Relaxed surfaces of CaC4Hg (P6/mmm)

Miller indices refer to the conventional cell with roughly a = 5.0 Å, c = 16.0 Å. A slab's termination, or an adsorbate's site, needn't be the most stable one. Unless it was free, the lattice is the bulk crystal's, which may come from another functional.

A (0001) slab (16 C, 4 Ca and 4 Hg atoms), relaxed in r2SCAN+rVV10 with the first 6 atoms held:
24
Lattice="4.9643 0 0 -2.4822 4.2992 0 0 0 28.6172" pbc="T T F"
Ca 0 0 11.987
Hg 2.482 1.433 13.701
Hg 0 2.866 13.701
Ca 0 0 15.397
Hg 2.482 1.433 17.092
Hg 0 2.866 17.092
Ca 0 0 7.492
C 1.247 0.72 9.697
C 3.717 0.72 9.697
C 0 1.44 9.697
C 2.482 1.433 9.674
C 0 2.866 9.674
C 2.482 2.859 9.697
C -1.235 3.579 9.697
C 1.235 3.579 9.697
Ca 0 0 18.776
C 1.244 0.718 21.141
C 3.72 0.718 21.141
C 0 1.436 21.141
C 2.482 1.433 21.119
C 0 2.866 21.119
C 2.482 2.863 21.141
C -1.238 3.581 21.141
C 1.238 3.581 21.141

A (10-12) slab (48 C, 12 Ca and 12 Hg atoms), relaxed in r2SCAN+rVV10 with the first 30 atoms held:
72
Lattice="4.9643 0 0 0 17.9647 0 0 0 27.989" pbc="T T F"
Ca 2.482 1.873 11.744
Hg 2.482 7.728 11.671
C 1.248 12.266 11.692
C 3.716 12.266 11.692
C 0 17.132 11.901
C 2.482 17.145 11.917
Hg 0 7.042 12.929
C 1.248 11.576 12.958
C 3.716 11.576 12.958
C 2.482 16.446 13.159
C 0 16.467 13.162
Ca 2.482 4.867 13.376
Ca 0 13.849 13.376
C 0 11.232 13.59
C 2.482 11.253 13.593
Hg 0 2.692 13.823
C 1.248 16.122 13.794
C 3.716 16.122 13.794
C 2.482 10.553 14.835
C 0 10.567 14.851
Ca 2.482 7.86 15.008
Hg 2.482 2.006 15.081
C 1.248 15.432 15.06
C 3.716 15.432 15.06
Hg 0 5.67 15.446
C 1.234 10.208 15.467
C 3.73 10.208 15.467
Ca 0 17.78 15.519
C 0 15.088 15.692
C 2.482 15.074 15.676
Ca 0 3.91 7.348
C 1.238 1.998 7.799
C 3.727 1.998 7.799
C 0 1.486 8.313
C 2.482 1.519 8.294
Ca 2.482 16.011 8.733
C 0 0.592 9.45
C 2.482 0.607 9.435
Hg 2.482 4.667 9.582
C 1.241 14.203 9.57
C 3.723 14.203 9.57
Ca 0 6.612 9.875
C 1.236 0.206 10.036
C 3.728 0.206 10.036
C 0 13.684 10.034
C 2.482 13.667 10.056
C 0 12.668 11.094
C 2.482 12.694 11.133
Hg 0 3.931 11.213
C 1.238 17.449 11.279
C 3.726 17.449 11.279
Ca 0 9.823 11.407
Hg 2.482 5.048 16.735
C 1.236 9.476 16.707
C 3.729 9.476 16.707
C 0 14.081 16.765
C 2.482 14.103 16.753
Ca 0 2.981 17.156
C 1.241 13.552 17.222
C 3.724 13.552 17.222
C 0 9.076 17.287
C 2.482 9.079 17.311
Hg 2.482 0.842 17.663
Ca 2.482 11.696 17.964
C 0 8.197 18.436
C 2.482 8.175 18.464
Hg 0 0.053 18.785
C 1.237 7.706 18.975
C 3.727 7.706 18.975
Hg 2.482 3.572 19.269
Ca 0 5.872 19.802
Hg 0 2.56 20.437

A (10-16) slab (80 C, 20 Ca and 20 Hg atoms), relaxed in r2SCAN+rVV10:
120
Lattice="4.9643 0 0 0 30.2357 0 0 0 26.2346" pbc="T T F"
Hg 0.149 21.317 7.912
Ca 4.748 16.158 8.102
C 2.756 4.432 8.323
C 0.87 5.841 8.327
C 2.327 5.823 8.265
C 0.47 13.927 8.307
C 3.993 13.931 8.297
C 0.402 4.466 8.43
Ca 4.089 7.483 8.375
C 1.566 3.625 8.484
C 4.051 3.841 8.618
C 0.92 12.574 8.589
C 3.528 12.577 8.581
Hg 2.612 20.008 8.669
Ca 2.655 23.177 8.656
C 4.703 11.805 8.835
C 2.222 11.967 8.812
Hg 2.726 26.693 8.972
C 1.555 2.412 9.18
C 4.038 2.535 9.237
C 4.699 10.558 9.439
Ca 0.257 28.452 9.38
C 2.215 10.656 9.452
Hg 0.232 25.297 9.48
C 0.301 1.885 9.613
C 2.802 1.876 9.609
C 0.992 9.989 9.81
C 3.437 9.991 9.814
Ca 2.26 14.348 9.977
Hg 2.477 17.566 10.158
C 0.299 0.716 10.426
C 2.788 0.716 10.429
Ca 1.991 4.754 10.595
C 0.981 8.8 10.607
C 3.435 8.815 10.63
C 1.547 0.142 10.846
C 4.014 0.12 10.839
Ca 0.073 19.564 10.757
Hg 0.176 22.853 10.923
C 2.205 8.233 11.046
C 4.691 8.223 11.018
Hg 4.945 16.429 11.14
Hg 2.647 21.697 11.699
Ca 2.707 24.923 11.676
C 1.545 29.193 11.698
C 4.012 29.17 11.67
C 2.2 7.043 11.836
C 4.684 7.029 11.822
C 0.298 28.594 12.085
C 2.774 28.597 12.084
C 0.95 6.444 12.219
C 3.45 6.419 12.18
Ca 4.789 10.682 12.207
Hg 4.874 13.9 12.409
C 3.448 5.179 12.928
C 0.298 27.382 12.859
C 2.778 27.384 12.853
C 0.95 5.198 12.963
Ca 0.007 0.867 13.083
Hg 2.385 12.715 13.082
Ca 2.489 15.984 13.094
Hg 2.594 19.254 13.102
C 1.53 26.79 13.243
C 4.028 26.771 13.208
C 2.2 4.584 13.318
C 4.68 4.586 13.311
Hg 0.104 18.069 13.778
Ca 0.189 21.288 13.972
C 4.028 25.524 13.953
C 1.528 25.55 13.992
C 2.204 3.37 14.086
C 4.68 3.373 14.085
C 2.778 24.926 14.337
C 0.294 24.94 14.351
C 0.966 2.797 14.499
C 3.433 2.774 14.47
Ca 2.272 7.045 14.496
Hg 2.331 10.27 14.479
Hg 0.034 15.54 15.047
C 2.773 23.737 15.128
C 0.287 23.747 15.156
C 0.964 1.61 15.328
C 3.431 1.589 15.322
Hg 4.802 9.113 15.253
Ca 4.905 12.404 15.426
C 1.543 23.156 15.545
C 3.997 23.171 15.568
Ca 2.986 27.214 15.577
C 2.191 1.015 15.739
C 4.679 1.014 15.741
Hg 2.502 14.403 16.031
Ca 2.718 17.623 16.207
C 1.541 21.981 16.362
C 3.986 21.984 16.367
C 2.176 30.091 16.56
C 4.677 30.082 16.556
Hg 4.746 6.667 16.692
C 2.763 21.316 16.726
C 0.279 21.415 16.739
Ca 4.721 3.512 16.79
C 0.94 29.432 16.932
C 3.423 29.556 16.989
Hg 2.253 5.27 17.199
C 0.275 20.168 17.345
C 2.756 20.007 17.368
Ca 2.323 8.785 17.519
Hg 2.367 11.955 17.511
C 1.45 19.397 17.6
C 4.058 19.4 17.592
C 0.927 28.128 17.553
C 4.576 27.503 17.742
C 3.412 28.344 17.687
Ca 0.889 24.485 17.8
C 4.108 26.128 17.847
C 2.222 27.537 17.849
C 0.985 18.043 17.886
C 4.507 18.047 17.876
C 2.65 26.146 17.908
Ca 0.23 15.817 18.084
Hg 4.83 10.643 18.266

A (0001) slab (32 C, 8 Ca and 8 Hg atoms), relaxed in r2SCAN+rVV10:
48
Lattice="4.9643 0 0 0 8.5985 0 0 0 30.7933" pbc="T T F"
Ca 0 0 7.539
C 1.248 0.728 9.719
C 3.717 0.728 9.719
C 0 1.448 9.716
C 2.482 1.444 9.7
C 0 2.876 9.679
C 2.482 2.868 9.672
C 1.238 3.586 9.657
C 3.726 3.586 9.657
C 1.238 5.013 9.657
C 3.726 5.013 9.657
C 0 5.722 9.679
C 2.482 5.731 9.672
C 0 7.15 9.716
C 2.482 7.155 9.7
C 1.248 7.87 9.719
C 3.717 7.87 9.719
Ca 0 0 12
Ca 2.482 4.299 11.988
Hg 2.482 1.43 13.696
Hg 0 2.866 13.686
Hg 0 5.732 13.686
Hg 2.482 7.168 13.696
Ca 0 0 15.4
Ca 2.482 4.299 15.393
Hg 2.482 1.433 17.107
Hg 0 2.869 17.097
Hg 0 5.729 17.097
Hg 2.482 7.165 17.107
Ca 0 0 18.805
Ca 2.482 4.299 18.794
C 1.244 0.714 21.136
C 3.721 0.714 21.136
C 0 1.431 21.122
C 2.482 1.423 21.115
C 0 2.856 21.093
C 2.482 2.851 21.078
C 1.234 3.571 21.074
C 3.73 3.571 21.074
C 1.234 5.027 21.074
C 3.73 5.027 21.074
C 0 5.743 21.093
C 2.482 5.747 21.078
C 0 7.167 21.122
C 2.482 7.176 21.115
C 1.244 7.885 21.136
C 3.721 7.885 21.136
Ca 2.482 4.299 23.255

A (10-15) slab (80 C, 20 Ca and 20 Hg atoms), relaxed in r2SCAN+rVV10 with the first 44 atoms held:
120
Lattice="4.9643 0 0 2.4822 26.6623 0 0 0 27.3315" pbc="T T F"
C 3.716 16.982 11.498
C 6.212 16.982 11.498
C 2.482 9.199 11.786
C 4.964 9.194 11.765
Ca 2.482 12.798 11.844
C 2.482 16.396 11.903
C 4.964 16.401 11.924
C 1.248 8.613 12.191
C 3.716 8.613 12.191
Hg 4.964 22.237 12.597
Hg 4.964 1.047 12.788
C 4.964 15.24 12.751
C 2.482 15.258 12.762
Ca 4.964 18.912 12.911
C 1.248 7.451 13.044
C 3.716 7.451 13.044
Ca 2.482 24.396 13.116
C 3.73 14.677 13.189
C 6.199 14.677 13.189
Ca 2.482 3.216 13.322
Hg 2.482 21.082 13.445
C 2.482 6.889 13.481
C 4.964 6.871 13.47
Hg 4.964 26.554 13.636
C 3.73 13.516 14.041
C 6.199 13.516 14.041
C 2.482 5.728 14.308
C 4.964 5.733 14.329
Ca 4.964 9.331 14.388
C 4.964 12.93 14.447
C 2.482 12.935 14.467
C 1.234 5.147 14.735
C 3.73 5.147 14.735
Hg 2.482 18.771 15.14
C 2.482 11.774 15.295
C 4.964 11.792 15.306
Hg 4.964 24.243 15.331
Ca 2.482 15.446 15.454
C 1.234 3.985 15.587
C 3.73 3.985 15.587
C 1.248 11.211 15.732
C 3.716 11.211 15.732
Ca 4.964 20.929 15.66
Ca 2.482 26.413 15.865
Hg 2.458 2.594 7.543
Ca 3.818 24.392 7.682
C 2.512 22.364 7.917
Ca 4.941 4.575 8.004
Hg 4.957 8.256 8.029
C 4.989 22.369 7.956
Ca 2.477 10.089 8.239
C 3.747 21.69 8.221
C 6.226 21.71 8.197
Hg 4.937 1.337 8.378
C 3.722 14.753 8.549
C 6.205 14.753 8.549
Ca 4.964 16.735 8.467
Hg 2.473 6.893 8.685
C 2.482 14.09 8.758
C 4.964 14.066 8.782
C 3.74 20.419 8.93
C 6.219 20.426 8.91
C 2.482 12.72 9.289
C 4.964 12.73 9.345
C 2.493 19.831 9.32
C 4.98 19.853 9.343
C 1.235 12.095 9.654
C 3.728 12.095 9.654
Hg 2.461 4.451 10.207
C 2.489 18.694 10.193
C 4.974 18.709 10.209
Hg 7.348 25.731 10.174
Ca 2.408 22.34 10.426
Ca 2.426 1.029 10.486
C 1.235 10.888 10.461
C 3.728 10.888 10.46
C 3.723 18.127 10.629
C 6.218 18.125 10.629
Ca 4.955 6.576 10.85
C 2.482 10.326 10.908
C 4.964 10.328 10.898
Hg 4.892 24.505 10.912
Hg 4.943 3.306 11.079
C 4.964 3.433 16.035
Hg 4.964 17.583 15.952
C 2.484 3.445 16.058
Hg 2.482 23.059 16.262
C 1.245 10.08 16.638
C 3.715 10.082 16.639
Ca 2.527 6.074 16.76
C 2.485 2.321 16.942
C 4.962 2.333 16.943
C 2.481 9.506 17.073
C 4.96 9.515 17.084
C 1.244 1.759 17.371
C 3.721 1.766 17.382
Hg 4.964 15.243 17.597
Hg 2.479 20.587 17.789
C 4.957 8.354 17.931
C 2.48 8.378 17.956
Ca 4.965 12.09 17.976
C 1.242 0.561 18.168
C 3.722 0.563 18.164
C 1.232 7.774 18.329
C 3.722 7.767 18.346
Hg 2.482 13.88 18.279
Ca 2.48 17.402 18.321
C 2.481 26.593 18.512
C 4.965 26.595 18.476
Hg 4.961 19.296 18.565
C 1.227 6.453 18.949
C 3.72 6.432 18.967
C 2.482 25.237 19.039
C 4.964 25.263 19.028
C 4.954 5.748 19.138
Ca 4.963 22.551 19.097
C 2.472 5.757 19.19
C 3.725 24.564 19.238
C 6.203 24.563 19.237
Ca 1.21 3.75 19.266

A (10-14) slab (64 C, 16 Ca and 16 Hg atoms), relaxed in r2SCAN+rVV10:
96
Lattice="4.9643 0 0 0 23.3352 0 0 0 26.0006" pbc="T T F"
Ca 0 10.859 7.865
C 1.242 8.879 8.046
C 3.723 8.879 8.046
Ca 2.482 4.289 8.217
C 2.482 8.242 8.328
Hg 0 2.511 8.379
C 0 8.221 8.355
C 1.244 15.258 8.373
C 3.72 15.258 8.373
Ca 2.482 17.286 8.378
C 0 14.6 8.607
C 2.482 14.569 8.618
Hg 2.482 20.552 8.669
Ca 0 22.457 8.681
C 2.482 6.946 9.015
C 0 6.959 9.068
C 0 13.267 9.206
C 2.482 13.265 9.24
Hg 2.482 1.286 9.26
C 1.235 6.364 9.446
C 3.729 6.364 9.446
C 1.246 12.651 9.588
C 3.719 12.651 9.588
Hg 0 19.395 9.559
C 1.236 5.261 10.392
C 3.729 5.261 10.392
C 1.245 11.482 10.432
C 3.719 11.482 10.432
C 0 4.78 10.914
C 2.482 4.762 10.905
C 0 10.943 10.899
C 2.482 10.962 10.908
Hg 0 16.955 11.061
Hg 2.482 22.43 11.083
Ca 0 1.152 11.526
Ca 2.482 7.299 11.548
Ca 0 13.564 11.809
Ca 2.482 19.015 11.762
C 0 9.929 11.901
C 2.482 9.939 11.901
Hg 2.482 15.8 11.936
C 0 3.8 11.955
C 2.482 3.814 11.975
Hg 0 21.358 12.022
C 1.234 9.445 12.42
C 3.73 9.445 12.42
C 1.248 3.331 12.496
C 3.717 3.331 12.496
C 1.234 8.487 13.504
C 3.73 8.487 13.504
C 1.248 2.374 13.58
C 3.716 2.374 13.58
C 0 8.005 14.026
C 2.482 8.019 14.046
Hg 2.482 13.796 13.979
C 0 1.879 14.099
C 2.482 1.89 14.099
Hg 0 19.354 14.065
Ca 0 16.139 14.239
Ca 2.482 21.59 14.192
Ca 0 4.52 14.452
Ca 2.482 10.666 14.475
Hg 0 12.724 14.917
Hg 2.482 18.199 14.939
C 0 0.856 15.092
C 2.482 0.875 15.102
C 2.482 7.038 15.087
C 0 7.057 15.095
C 1.237 0.337 15.568
C 3.727 0.337 15.568
C 1.246 6.558 15.608
C 3.718 6.558 15.608
Hg 2.482 15.759 16.441
C 1.236 22.503 16.412
C 3.728 22.503 16.412
C 1.247 5.455 16.555
C 3.717 5.455 16.555
Hg 0 10.533 16.741
C 0 21.889 16.761
C 2.482 21.887 16.795
C 2.482 4.859 16.933
C 0 4.873 16.985
Ca 2.482 12.697 17.319
Hg 0 14.601 17.332
C 0 20.584 17.383
C 2.482 20.554 17.394
C 2.482 3.598 17.646
Hg 2.482 9.308 17.621
Ca 0 17.868 17.623
C 1.238 19.896 17.628
C 3.727 19.896 17.628
C 0 3.576 17.673
Ca 0 7.53 17.784
C 1.241 2.94 17.955
C 3.724 2.94 17.955
Ca 2.482 0.96 18.135

A (10-13) slab (64 C, 16 Ca and 16 Hg atoms), relaxed in r2SCAN+rVV10 with the first 37 atoms held:
96
Lattice="4.9643 0 0 2.4822 20.3751 0 0 0 28.0852" pbc="T T F"
C 1.234 7.333 11.706
C 3.73 7.333 11.706
C 2.482 12.988 11.697
C 4.964 12.999 11.716
Ca 4.964 15.677 12.044
Hg 2.482 17.911 12.02
C 2.482 6.877 12.264
C 4.964 6.898 12.27
Ca 2.482 9.489 12.538
C 2.482 12.101 12.813
C 4.964 12.081 12.806
Ca 4.964 3.302 13.032
Hg 2.482 1.068 13.057
C 2.482 5.99 13.38
C 4.964 5.98 13.361
C 3.73 11.645 13.371
C 6.199 11.645 13.371
C 1.248 5.524 13.919
C 3.716 5.524 13.919
Hg 4.964 0.161 14.166
Hg 2.482 16.096 14.238
Ca 4.964 18.316 14.202
C 3.73 10.733 14.486
C 6.199 10.733 14.486
C 1.248 4.612 15.034
C 3.716 4.612 15.034
C 2.482 10.277 15.044
C 4.964 10.267 15.025
Hg 4.964 15.189 15.348
Ca 2.482 12.955 15.372
C 2.482 4.176 15.598
C 4.964 4.156 15.592
Ca 4.964 6.768 15.867
C 2.482 9.36 16.135
C 4.964 9.38 16.141
Ca 2.482 0.58 16.361
Hg 2.482 18.722 16.385
Ca 2.482 3.323 7.492
Hg 4.964 5.793 7.529
Hg 4.964 1.504 7.728
Ca 2.482 18.588 7.889
C 3.72 16.599 8.24
C 6.209 16.599 8.24
Ca 4.964 12.526 8.362
C 2.482 15.993 8.65
C 4.964 16.025 8.634
Hg 2.482 0.427 8.769
C 3.723 10.61 8.906
C 6.205 10.61 8.906
C 2.482 10.012 9.266
C 4.964 9.992 9.289
C 2.482 14.885 9.577
C 4.964 14.895 9.562
Hg 4.964 3.808 9.72
Ca 2.482 6.049 9.735
C 2.482 8.81 10.105
C 3.718 14.379 10.07
C 6.211 14.379 10.07
C 4.964 8.83 10.155
C 1.235 8.296 10.617
C 3.729 8.296 10.617
Hg 2.482 2.919 10.843
Hg 4.964 18.722 10.772
Ca 4.964 0.47 10.904
C 3.719 13.422 11.143
C 6.21 13.422 11.143
C 2.482 3.314 16.733
C 4.964 3.293 16.728
C 1.247 8.939 16.706
C 3.717 8.939 16.706
C 1.237 2.87 17.29
C 3.727 2.87 17.29
Ca 2.482 15.701 17.415
Hg 4.964 13.281 17.536
Hg 4.964 17.837 17.669
C 1.247 7.981 17.799
C 3.718 7.981 17.799
C 1.236 1.892 18.345
C 3.728 1.892 18.345
C 2.482 7.445 18.257
C 4.964 7.471 18.312
Hg 2.482 12.144 18.55
Ca 4.964 10.284 18.656
C 2.482 1.362 18.842
C 4.964 1.368 18.818
C 2.482 6.293 19.136
C 4.964 6.276 19.165
C 1.241 5.682 19.529
C 3.723 5.682 19.529
Hg 4.964 15.479 19.495
C 2.482 0.193 19.722
C 4.964 0.223 19.701
Ca 2.482 3.755 20.017
C 3.719 19.978 20.086
C 6.21 19.978 20.086
Ca 2.482 17.986 20.279

A (11-22) slab (80 C, 20 Ca and 20 Hg atoms), relaxed in r2SCAN+rVV10:
120
Lattice="8.5985 0 0 0 16.536 0 0 0 28.1638" pbc="T T F"
C 3.683 13.377 7.701
C 4.915 13.377 7.701
Ca 0 11.351 8.023
C 2.776 13.093 8.746
C 5.823 13.093 8.746
Ca 0 15.294 8.698
C 1.395 13.208 8.764
C 7.203 13.208 8.764
C 3.684 0.859 8.922
C 4.915 0.859 8.922
Hg 1.393 5.787 9.065
Hg 7.206 5.787 9.065
Ca 4.299 6.59 9.469
Hg 1.484 8.74 9.525
Hg 7.114 8.74 9.525
C 1.395 0.482 9.916
C 7.204 0.482 9.916
Ca 0 2.484 9.943
C 3.578 12.66 9.899
C 5.02 12.66 9.899
C 2.779 0.539 9.957
C 5.819 0.539 9.957
C 0.727 12.848 9.976
C 7.871 12.848 9.976
Ca 4.299 10.082 10.394
C 0.726 0.134 11.128
C 7.872 0.134 11.128
C 2.85 12.286 11.098
C 5.749 12.286 11.098
C 1.432 12.352 11.121
C 7.166 12.352 11.121
C 3.577 0.231 11.15
C 5.021 0.231 11.15
Hg 2.834 4.351 11.25
Hg 5.765 4.351 11.25
Ca 4.299 14.326 11.739
Ca 0 5.8 11.982
Hg 2.819 7.708 12.073
Hg 5.779 7.708 12.073
C 0.72 11.906 12.271
C 3.578 11.864 12.274
C 5.02 11.864 12.274
C 7.878 11.906 12.271
C 1.429 16.367 12.339
C 2.849 16.394 12.348
C 5.75 16.394 12.348
C 7.17 16.367 12.339
Ca 0 9.355 12.527
Ca 4.299 1.989 13.113
C 1.444 11.476 13.448
C 2.861 11.48 13.449
C 5.737 11.48 13.449
C 7.155 11.476 13.448
C 0.718 16.027 13.528
C 3.576 16.025 13.545
C 5.022 16.025 13.545
C 7.881 16.027 13.528
Hg 1.444 3.444 13.625
Hg 7.154 3.444 13.625
Ca 4.299 5.287 14.082
Ca 0 13.555 14.082
Hg 1.444 7.13 14.539
Hg 7.154 7.13 14.539
C 0.718 11.084 14.636
C 3.576 11.085 14.618
C 5.022 11.085 14.618
C 7.881 11.084 14.636
C 1.444 15.634 14.715
C 2.861 15.63 14.715
C 5.737 15.63 14.715
C 7.155 15.634 14.715
Ca 4.299 8.586 15.05
Ca 0 1.22 15.637
C 1.429 10.743 15.825
C 2.849 10.717 15.815
C 5.75 10.717 15.815
C 7.17 10.743 15.825
C 0.72 15.205 15.893
C 3.578 15.247 15.889
C 5.02 15.247 15.889
C 7.878 15.205 15.893
Hg 2.819 2.867 16.091
Hg 5.779 2.867 16.091
Ca 0 4.775 16.181
Ca 4.299 12.785 16.425
Hg 2.834 6.224 16.914
Hg 5.765 6.224 16.914
C 3.577 10.343 17.014
C 5.021 10.343 17.014
C 0.726 10.441 17.035
C 7.872 10.441 17.035
C 1.432 14.758 17.043
C 7.166 14.758 17.043
C 2.85 14.824 17.065
C 5.749 14.824 17.065
Ca 4.299 0.493 17.77
Ca 0 8.091 18.221
C 2.779 10.036 18.207
C 5.819 10.036 18.207
C 1.395 10.092 18.248
C 7.204 10.092 18.248
C 0.727 14.263 18.187
C 7.871 14.263 18.187
C 3.578 14.45 18.264
C 5.02 14.45 18.264
Hg 1.484 1.834 18.638
Hg 7.114 1.834 18.638
Ca 4.299 3.985 18.695
Hg 1.393 4.787 19.099
Hg 7.206 4.787 19.099
C 3.684 9.716 19.242
C 4.915 9.716 19.242
C 1.395 13.902 19.4
C 7.203 13.902 19.4
C 2.776 14.018 19.418
C 5.823 14.018 19.418
Ca 0 11.816 19.466
Ca 0 15.76 20.14
C 3.683 13.734 20.462
C 4.915 13.734 20.462

A (11-20) slab (80 C, 20 Ca and 20 Hg atoms), relaxed in r2SCAN+rVV10:
120
Lattice="8.5985 0 0 0 15.7733 0 0 0 27.4172" pbc="T T F"
C 3.684 2.057 7.654
C 4.915 2.057 7.654
C 3.684 13.716 7.654
C 4.915 13.716 7.654
Ca 0 0 8.044
Ca 0 3.951 8.364
Ca 0 11.822 8.364
Hg 2.849 6.352 8.643
Hg 5.749 6.352 8.643
Hg 2.849 9.421 8.643
Hg 5.749 9.421 8.643
C 1.393 1.99 8.716
C 7.205 1.99 8.716
C 2.778 2.056 8.736
C 5.82 2.056 8.736
C 2.778 13.718 8.736
C 5.82 13.718 8.736
C 1.393 13.784 8.716
C 7.205 13.784 8.716
Ca 0 7.887 8.919
C 0.727 1.992 9.98
C 7.872 1.992 9.98
C 3.578 2.111 9.966
C 5.021 2.111 9.966
C 3.578 13.662 9.966
C 5.021 13.662 9.966
C 0.727 13.781 9.98
C 7.872 13.781 9.98
Ca 4.299 4.433 11.083
Ca 4.299 11.34 11.083
C 1.432 2.091 11.223
C 2.85 2.148 11.222
C 5.749 2.148 11.222
C 7.167 2.091 11.223
Hg 1.434 6.144 11.198
Hg 7.165 6.144 11.198
Hg 1.434 9.629 11.198
Hg 7.165 9.629 11.198
C 2.85 13.625 11.222
C 5.749 13.625 11.222
C 1.432 13.682 11.223
C 7.167 13.682 11.223
Ca 4.299 0 11.332
Ca 4.299 7.887 11.441
C 0.72 2.149 12.457
C 7.879 2.149 12.457
C 3.578 2.216 12.472
C 5.021 2.216 12.472
C 0.72 13.624 12.457
C 3.578 13.558 12.472
C 5.021 13.558 12.472
C 7.879 13.624 12.457
Ca 0 0 13.709
C 1.446 2.176 13.709
C 2.864 2.192 13.709
C 5.735 2.192 13.709
C 7.153 2.176 13.709
Ca 0 4.418 13.709
Hg 2.852 6.051 13.709
Hg 5.746 6.051 13.709
Ca 0 7.887 13.709
Hg 2.852 9.722 13.709
Hg 5.746 9.722 13.709
Ca 0 11.355 13.709
C 1.446 13.598 13.709
C 2.864 13.581 13.709
C 5.735 13.581 13.709
C 7.153 13.598 13.709
C 3.578 2.216 14.945
C 5.021 2.216 14.945
C 3.578 13.558 14.945
C 5.021 13.558 14.945
C 0.72 2.149 14.961
C 7.879 2.149 14.961
C 0.72 13.624 14.961
C 7.879 13.624 14.961
Ca 4.299 7.887 15.976
Ca 4.299 0 16.086
C 1.432 2.091 16.194
C 2.85 2.148 16.195
C 5.749 2.148 16.195
C 7.167 2.091 16.194
Hg 1.434 6.144 16.22
Hg 7.165 6.144 16.22
Hg 1.434 9.629 16.22
Hg 7.165 9.629 16.22
C 2.85 13.625 16.195
C 5.749 13.625 16.195
C 1.432 13.682 16.194
C 7.167 13.682 16.194
Ca 4.299 4.433 16.334
Ca 4.299 11.34 16.334
C 0.727 1.992 17.437
C 7.872 1.992 17.437
C 0.727 13.781 17.437
C 7.872 13.781 17.437
C 3.578 2.111 17.451
C 5.021 2.111 17.451
C 3.578 13.662 17.451
C 5.021 13.662 17.451
Ca 0 7.887 18.498
C 1.393 1.99 18.701
C 7.205 1.99 18.701
C 2.778 2.056 18.682
C 5.82 2.056 18.682
C 2.778 13.718 18.682
C 5.82 13.718 18.682
C 1.393 13.784 18.701
C 7.205 13.784 18.701
Hg 2.849 6.352 18.775
Hg 5.749 6.352 18.775
Hg 2.849 9.421 18.775
Hg 5.749 9.421 18.775
Ca 0 3.951 19.053
Ca 0 11.822 19.053
Ca 0 0 19.373
C 3.684 2.057 19.763
C 4.915 2.057 19.763
C 3.684 13.716 19.763
C 4.915 13.716 19.763

A (10-10) slab (48 C, 12 Ca and 12 Hg atoms), relaxed in r2SCAN+rVV10 with the first 28 atoms held:
72
Lattice="4.9643 0 0 0 15.7733 0 0 0 27.9177" pbc="T T F"
Ca 2.482 0 11.809
Ca 2.482 4.477 11.809
Ca 2.482 7.887 11.809
Ca 2.482 11.296 11.809
C 1.234 2.196 12.53
C 3.73 2.196 12.53
C 1.234 13.577 12.53
C 3.73 13.577 12.53
C 0 2.176 13.242
Hg 0 6.191 13.242
Hg 0 9.582 13.242
C 0 13.597 13.242
C 2.482 2.196 13.25
C 2.482 13.577 13.25
C 0 2.196 14.668
C 2.482 2.176 14.675
Hg 2.482 6.191 14.675
Hg 2.482 9.582 14.675
C 0 13.577 14.668
C 2.482 13.597 14.675
C 1.248 2.196 15.388
C 3.716 2.196 15.388
C 1.248 13.577 15.388
C 3.716 13.577 15.388
Ca 0 0 16.108
Ca 0 4.477 16.108
Ca 0 7.887 16.108
Ca 0 11.296 16.108
Ca 0 11.252 7.108
Ca 0 7.438 7.6
Hg 2.482 5.815 7.941
C 1.239 12.819 8.315
C 3.726 12.819 8.315
Hg 2.482 9.345 8.462
C 1.261 3.994 8.82
C 3.704 3.994 8.82
C 0 13.091 8.986
C 2.482 13.079 8.953
C 2.482 3.413 9.278
C 0 3.498 9.255
Hg 0 9.46 10.203
C 2.482 2.502 10.402
C 0 2.612 10.423
Hg 0 6.33 10.383
C 0 13.442 10.386
C 2.482 13.464 10.362
C 1.229 2.325 11.088
C 3.735 2.325 11.088
C 1.235 13.536 11.079
C 3.729 13.536 11.079
C 1.247 2.208 16.835
C 3.718 2.208 16.835
C 1.246 13.641 16.843
C 3.718 13.641 16.843
C 2.482 2.225 17.527
C 2.482 13.794 17.532
C 0 2.24 17.561
Hg 2.482 6.131 17.628
Hg 2.482 9.36 17.568
C 0 13.742 17.565
C 0 14.27 18.932
C 2.482 14.269 18.899
C 2.482 2.322 18.963
C 0 2.352 19.017
Hg 0 9.141 18.95
Hg 0 6.074 19.165
C 1.246 14.604 19.554
C 3.718 14.604 19.554
C 1.251 2.419 19.702
C 3.714 2.419 19.702
Ca 2.482 4.37 20.425
Ca 2.482 0.496 20.83
